Relaxed structures: Im-3 IrAs3(110) on F-43m AlSb(110)

1 cell of IrAs3(110) on 2 of AlSb(110), with [1-11] along [1-1-2]; the film is strained by +2.7% and +2.7% in the plane and −1.5% along its normal. The learned potential PET-MAD placed the film on the substrate, for up to three pairs of terminations. DFT then relaxed up to 6 Å on each side of the interface, with the rest of the substrate held and the rest of the film rigid, and the same atoms of each slab alone.

The interface (22 Al, 48 As, 16 Ir and 22 Sb atoms), relaxed in r2SCAN+rVV10:
108
Lattice="4.3594 6.1652 0 -4.3594 6.1652 0 0 0 60.48" pbc="T T F"
Sb -2.184 7.9 7.091
Sb 2.175 7.9 7.091
Al -0.007 0.486 7.901
Al -0.007 6.652 7.901
Al -2.177 9.221 9.419
Al 2.182 9.221 9.419
Sb 0.002 4.606 9.557
Sb 0.002 10.772 9.557
Al -0.001 0.021 11.717
Al -0.001 6.186 11.717
Sb -2.178 7.736 11.672
Sb 2.181 7.736 11.672
Al -2.18 3.083 13.874
Al 2.18 3.083 13.874
Sb 0 4.624 13.874
Sb 0 10.789 13.874
Al 0 0 16.054
Al 0 6.165 16.054
Sb -2.18 7.707 16.054
Sb 2.18 7.707 16.054
Al -2.18 3.083 18.234
Al 2.18 3.083 18.234
Sb 0 4.624 18.234
Sb 0 10.789 18.234
Al 0 0 20.413
Al 0 6.165 20.413
Sb -2.18 7.707 20.413
Sb 2.18 7.707 20.413
Al -2.18 3.083 22.593
Al 2.18 3.083 22.593
Sb 0 4.624 22.593
Sb 0 10.789 22.593
Sb -2.102 7.655 24.722
Al 0.085 6.126 24.811
Al -4.314 6.176 24.757
Sb 2.232 7.718 24.758
Al -2.145 9.279 26.794
Al -2.067 3.147 26.882
Sb 0.068 10.777 26.911
Sb 0.113 4.693 27.074
Al 0.048 0.164 28.964
Sb 2.106 7.674 28.974
Sb -2.152 7.956 29.12
Al 0.295 5.634 29.731
Ir -2.146 5.618 30.302
As 0.987 3.378 30.829
As -1.619 3.309 30.876
As -0.092 11.818 31.398
As 0.969 6.576 32.216
As -1.498 6.589 32.355
As -0.258 9.961 33.023
As -0.256 1.349 33.143
Ir 1.904 8.693 33.086
Ir -2.46 8.756 33.074
As -1.532 4.634 34.018
As 0.977 4.693 33.973
As -0.275 11.859 34.853
As -1.599 7.831 35.194
As 1.04 7.82 35.199
Ir -2.458 5.65 36.045
Ir 1.903 5.65 36.046
As -1.601 9.641 36.887
As 1.035 9.645 36.893
As -0.28 5.598 37.236
As -3.384 6.609 38.104
As 2.826 6.591 38.111
As -0.272 3.799 38.965
As -0.277 7.502 39.037
Ir -2.454 8.732 39.002
Ir 1.905 8.732 39
As 2.832 4.689 39.902
As 0.986 10.869 39.894
As -0.274 5.705 40.768
As 1.047 1.658 41.115
As 2.772 7.816 41.109
Ir -2.457 5.65 41.958
Ir 1.901 5.65 41.957
As -1.601 3.476 42.799
As 1.035 3.48 42.805
As -0.28 11.763 43.148
As -1.534 6.591 44.024
As 0.975 6.609 44.017
As -0.277 1.336 44.949
Ir -2.454 8.732 44.912
Ir 1.906 8.732 44.914
As -0.272 9.964 44.877
As -1.527 4.689 45.814
As 0.986 4.703 45.806
As -0.274 11.87 46.68
As -1.587 7.816 47.022
As 1.047 7.823 47.028
Ir -2.458 5.65 47.87
Ir 1.903 5.65 47.871
As -1.591 9.628 48.719
As 1.036 9.647 48.733
As -0.278 5.579 49.077
As -3.398 6.648 49.863
As 2.812 6.668 49.891
As -0.243 3.767 50.791
Ir -2.467 8.667 50.847
As -0.26 7.445 50.911
Ir 1.923 8.758 50.855
As 2.869 4.684 51.574
As -3.376 4.906 51.669
As -0.213 5.581 52.625
As -3.408 7.419 52.896
As 2.886 7.812 52.943
Ir 1.985 5.708 53.439

The strained slab of Im-3 IrAs3(110) alone (48 As and 16 Ir atoms), relaxed in r2SCAN+rVV10:
64
Lattice="4.3594 6.1652 0 -4.3594 6.1652 0 0 0 36" pbc="T T F"
Ir -2.28 5.601 6.459
As -1.427 3.482 6.951
As 1.115 3.91 7.08
As -0.088 11.927 7.313
As 1.083 6.379 8.266
As -1.402 6.624 8.312
As -0.151 10.033 9.011
Ir 2.027 8.715 9.082
Ir -2.35 8.815 9.091
As -0.136 1.371 9.158
As -1.464 4.644 10.039
As 1.063 4.665 10.09
As -0.163 11.88 10.887
As -1.474 7.824 11.223
As 1.148 7.821 11.218
Ir -2.345 5.644 12.091
Ir 2.016 5.644 12.092
As -1.488 9.635 12.933
As 1.149 9.639 12.939
As -0.166 5.592 13.282
As -3.271 6.603 14.15
As 2.939 6.585 14.157
As -0.158 3.793 15.011
Ir -2.34 8.726 15.048
Ir 2.019 8.726 15.046
As -0.163 7.496 15.083
As -3.26 4.698 15.94
As 2.946 4.683 15.948
As -0.16 5.699 16.814
As 1.16 1.652 17.161
As 2.885 7.811 17.156
Ir -2.343 5.644 18.004
Ir 2.015 5.644 18.003
As -1.488 3.47 18.845
As 1.149 3.474 18.851
As -0.166 11.757 19.194
As -1.42 6.585 20.07
As 1.089 6.603 20.063
As -0.158 9.958 20.924
As -0.163 1.331 20.995
Ir -2.341 8.726 20.958
Ir 2.019 8.726 20.961
As -1.414 4.683 21.86
As 1.1 4.698 21.853
As -0.16 11.864 22.726
As -1.474 7.811 23.068
As 1.16 7.817 23.074
Ir -2.345 5.644 23.916
Ir 2.016 5.644 23.917
As -1.477 9.622 24.766
As 1.149 9.641 24.78
As -0.165 5.573 25.123
As -3.285 6.642 25.91
As 2.925 6.663 25.937
As -0.129 3.761 26.837
Ir -2.354 8.662 26.894
Ir 2.037 8.752 26.901
As -0.147 7.44 26.957
As 2.982 4.678 27.621
As -3.262 4.9 27.715
As -0.099 5.575 28.671
As -3.294 7.414 28.942
As 2.999 7.806 28.989
Ir 2.099 5.702 29.485

The interface (22 Al, 48 As, 16 Ir and 22 Sb atoms), relaxed in r2SCAN+rVV10:
108
Lattice="4.3594 6.1652 0 -4.3594 6.1652 0 0 0 60.48" pbc="T T F"
Sb -2.184 7.9 6.918
Sb 2.175 7.9 6.918
Al -0.007 0.486 7.728
Al -0.007 6.652 7.728
Al -2.177 9.221 9.245
Al 2.182 9.221 9.245
Sb 0.002 4.606 9.384
Sb 0.002 10.772 9.384
Al -0.001 0.021 11.544
Al -0.001 6.186 11.544
Sb -2.178 7.736 11.498
Sb 2.181 7.736 11.498
Al -2.18 3.083 13.701
Al 2.18 3.083 13.701
Sb 0 4.624 13.701
Sb 0 10.789 13.701
Al 0 0 15.88
Al 0 6.165 15.88
Sb -2.18 7.707 15.88
Sb 2.18 7.707 15.88
Al -2.18 3.083 18.06
Al 2.18 3.083 18.06
Sb 0 4.624 18.06
Sb 0 10.789 18.06
Al 0 0 20.24
Al 0 6.165 20.24
Sb -2.18 7.707 20.24
Sb 2.18 7.707 20.24
Al -2.18 3.083 22.42
Al 2.18 3.083 22.42
Sb 0 4.624 22.42
Sb 0 10.789 22.42
Al 0.002 6.151 24.631
Al 4.34 6.17 24.587
Sb -2.192 7.681 24.576
Sb 2.171 7.712 24.569
Al -2.182 3.238 26.612
Sb -0.117 10.714 26.708
Al -2.273 9.11 26.807
Sb 0.019 4.655 26.853
Sb 2.182 7.68 28.59
Al -4.131 5.892 28.94
Al 0.003 6.177 29.094
Sb -2.173 7.774 29.089
Ir -0.184 1.607 30.467
As 3.536 5.491 31.171
As 1.907 8.253 31.173
As 1.034 5.702 31.32
As -2.229 4.418 32.033
As -0.908 8.662 32.346
As 0.894 2.454 32.431
Ir -0.022 4.633 33.24
Ir -0.017 10.791 33.297
As -3.508 6.799 34.113
As -0.904 6.852 34.074
As 2.16 4.687 34.452
As -0.948 3.691 35.303
As 0.903 9.854 35.334
Ir -0.025 1.565 36.21
As 2.157 6.497 36.173
Ir -0.025 7.729 36.208
As -2.207 8.96 36.245
As -3.458 5.608 37.11
As -0.944 5.593 37.102
As 2.155 4.592 37.976
As -0.884 2.473 38.324
As 0.841 8.645 38.318
Ir -0.028 4.646 39.166
Ir -0.029 10.812 39.166
As 0.828 6.821 40.008
As 3.464 6.816 40.013
As -2.21 4.698 40.356
As 0.895 3.705 41.232
As -0.955 9.853 41.225
Ir -0.025 1.564 42.12
As -2.202 6.497 42.086
Ir -0.025 7.73 42.123
As 2.152 8.96 42.157
As 0.902 5.608 43.022
As 3.415 5.593 43.015
As -2.204 4.592 43.888
As 0.841 2.48 44.23
As -0.884 8.639 44.236
Ir -0.029 4.647 45.078
Ir -0.028 10.812 45.079
As -3.532 6.821 45.92
As -0.895 6.816 45.926
As 2.149 4.699 46.268
As -0.955 3.688 47.137
As 0.895 9.871 47.144
Ir -0.025 1.565 48.035
As 2.157 6.497 47.998
Ir -0.025 7.729 48.033
As -2.207 8.96 48.07
As -3.452 5.612 48.899
As -0.939 5.589 48.907
As 2.16 4.609 49.782
As 0.861 8.652 50.137
As -0.909 2.43 50.175
Ir -0.021 4.612 50.975
Ir -0.014 10.861 50.953
As 0.893 6.752 51.815
As -2.203 5.096 52
As 3.462 6.848 51.951
As -1.049 9.767 52.85
As 0.969 3.317 52.883
As -2.367 6.931 53.52
Ir -0.192 7.773 53.642

The strained slab of Im-3 IrAs3(110) alone (48 As and 16 Ir atoms), relaxed in r2SCAN+rVV10:
64
Lattice="4.3594 6.1652 0 -4.3594 6.1652 0 0 0 38.4" pbc="T T F"
Ir -0.127 1.449 7.646
As 2.065 8.374 7.851
As 3.444 5.537 8.287
As 1.044 5.927 8.458
As -0.962 8.617 9.331
As 0.842 2.521 9.472
As -2.229 4.013 9.482
Ir -0.079 4.7 10.316
Ir -0.058 10.736 10.361
As -0.976 6.88 11.131
As -3.589 6.816 11.154
As 2.11 4.704 11.517
As -1.011 3.708 12.42
As 0.832 9.862 12.456
Ir -0.09 1.576 13.289
As 2.092 6.509 13.252
Ir -0.09 7.741 13.287
As -2.272 8.971 13.324
As -3.523 5.619 14.189
As -1.01 5.604 14.181
As 2.09 4.603 15.055
As -0.949 2.485 15.402
As 0.776 8.656 15.396
Ir -0.093 4.658 16.245
Ir -0.094 10.823 16.244
As 0.763 6.832 17.086
As 3.399 6.827 17.092
As -2.275 4.71 17.435
As 0.83 3.717 18.311
As -1.02 9.864 18.304
Ir -0.09 1.576 19.199
As -2.267 6.509 19.164
Ir -0.09 7.741 19.201
As 2.087 8.971 19.236
As 0.837 5.619 20.101
As 3.35 5.604 20.094
As -2.27 4.603 20.967
As 0.776 2.491 21.309
As -0.949 8.65 21.315
Ir -0.094 4.658 22.157
Ir -0.093 10.823 22.158
As -3.597 6.832 22.999
As -0.96 6.827 23.005
As 2.084 4.71 23.347
As -1.02 3.699 24.216
As 0.83 9.882 24.223
Ir -0.09 1.576 25.114
As 2.092 6.509 25.077
Ir -0.09 7.741 25.111
As -2.272 8.971 25.148
As -3.517 5.623 25.978
As -1.004 5.601 25.985
As 2.095 4.62 26.861
As 0.795 8.664 27.216
As -0.974 2.442 27.253
Ir -0.079 10.873 28.032
Ir -0.086 4.623 28.054
As 0.828 6.763 28.893
As 3.396 6.859 29.03
As -2.268 5.108 29.079
As -1.114 9.778 29.928
As 0.904 3.328 29.962
As -2.432 6.942 30.599
Ir -0.257 7.785 30.721
